Relaxed crystal structures

Zr3AsN (Cmcm), relaxed in r2SCAN:
{"group": "Cmcm", "cell": {"a": 3.5, "b": 11.176, "c": 8.537}, "sites": [["Zr", "4c", 0, 0.0588, 0.25], ["Zr", "8f", 0, 0.3683, 0.0543], ["As", "4c", 0, 0.7457, 0.25], ["N", "4a", 0, 0, 0]]}

V3GeN (Cmcm), relaxed in PBEsol:
{"group": "Cmcm", "cell": {"a": 2.992, "b": 9.996, "c": 7.706}, "sites": [["V", "4c", 0, 0.035, 0.25], ["V", "8f", 0, 0.3734, 0.0443], ["Ge", "4c", 0, 0.7426, 0.25], ["N", "4a", 0, 0, 0]]}
